Relaxed surfaces of NbGe2 (Pnma)

Miller indices refer to the conventional cell with roughly a = 6.5 Å, b = 3.5 Å, c = 8.8 Å. A slab's termination, or an adsorbate's site, needn't be the most stable one. Unless it was free, the lattice is the bulk crystal's, which may come from another functional.

A (001) slab (16 Ge and 8 Nb atoms), relaxed in r2SCAN:
24
Lattice="3.5004 0 0 0 6.4846 0 0 0 32.0055" pbc="T T F"
Ge 2.469 0.395 7.972
Ge 2.469 2.92 8.329
Nb 0.719 4.918 8.636
Nb 0.719 1.579 9.878
Ge 2.469 5.986 10.504
Ge 0.719 4.039 11.126
Ge 2.469 2.333 11.869
Ge 0.719 0.473 12.749
Nb 2.469 4.865 13.054
Nb 2.469 1.639 14.441
Ge 0.719 3.737 14.85
Ge 2.469 5.624 15.611
Ge 0.719 0.849 16.378
Ge 2.469 2.735 17.138
Nb 0.719 4.833 17.548
Nb 0.719 1.607 18.935
Ge 2.469 5.999 19.24
Ge 0.719 4.139 20.119
Ge 2.469 2.433 20.863
Ge 0.719 0.486 21.485
Nb 2.469 4.893 22.111
Nb 2.469 1.555 23.353
Ge 0.719 3.553 23.66
Ge 0.719 6.078 24.017

A (102) slab (48 Ge and 24 Nb atoms), relaxed in r2SCAN with the first 26 atoms held:
72
Lattice="7.0007 0 0 0 15.7842 0 0 0 25.8683" pbc="T T F"
Ge 2.625 4.312 11.086
Ge 6.126 4.312 11.086
Ge 0.875 6.144 11.422
Ge 4.375 6.144 11.422
Ge 2.625 8.138 11.833
Ge 6.126 8.138 11.833
Ge 2.625 12.018 11.929
Ge 6.126 12.018 11.929
Ge 2.625 15.306 12.303
Ge 6.126 15.306 12.303
Nb 0.875 10.073 12.737
Nb 4.375 10.073 12.737
Nb 2.625 2.243 12.779
Nb 6.126 2.243 12.779
Nb 0.875 13.542 13.425
Nb 4.375 13.542 13.425
Nb 2.625 5.711 13.468
Nb 6.126 5.711 13.468
Ge 0.875 0.478 13.901
Ge 4.375 0.478 13.901
Ge 0.875 3.767 14.275
Ge 4.375 3.767 14.275
Ge 0.875 7.646 14.371
Ge 4.375 7.646 14.371
Ge 2.625 9.64 14.782
Ge 6.126 9.64 14.782
Ge 6.126 0.471 6.976
Ge 0.83 14.666 8.128
Ge 4.421 14.666 8.128
Ge 6.126 2.641 8.438
Ge 2.625 10.129 8.436
Ge 6.126 10.117 8.466
Ge 2.625 2.636 8.586
Ge 2.625 6.586 8.688
Ge 6.126 6.598 8.697
Nb 0.87 4.732 9.036
Nb 4.381 4.732 9.036
Nb 6.126 12.739 9.131
Nb 2.625 12.788 9.077
Nb 2.625 0.202 9.739
Nb 0.881 8.23 9.706
Nb 4.369 8.23 9.706
Nb 6.126 0.248 9.814
Ge 0.889 10.916 10.135
Ge 4.361 10.916 10.135
Ge 0.863 2.142 10.614
Ge 4.387 2.142 10.614
Ge 0.884 14.094 10.723
Ge 4.367 14.094 10.723
Ge 0.873 11.496 15.103
Ge 4.378 11.496 15.103
Ge 2.625 1.696 15.41
Ge 2.625 13.623 15.552
Ge 6.126 13.651 15.598
Ge 6.126 1.569 15.878
Ge 2.625 4.934 16.019
Ge 6.126 4.893 16.055
Nb 0.945 15.539 16.425
Nb 4.305 15.539 16.425
Nb 2.625 7.589 16.507
Nb 6.126 7.569 16.501
Nb 0.975 3.088 17.002
Nb 4.276 3.088 17.002
Nb 2.625 11.026 17.157
Nb 6.126 11.035 17.158
Ge 0.87 9.193 17.539
Ge 4.38 9.193 17.539
Ge 0.876 13.129 17.587
Ge 4.375 13.129 17.587
Ge 0.886 5.676 17.723
Ge 4.365 5.676 17.723
Ge 2.625 1.161 17.934
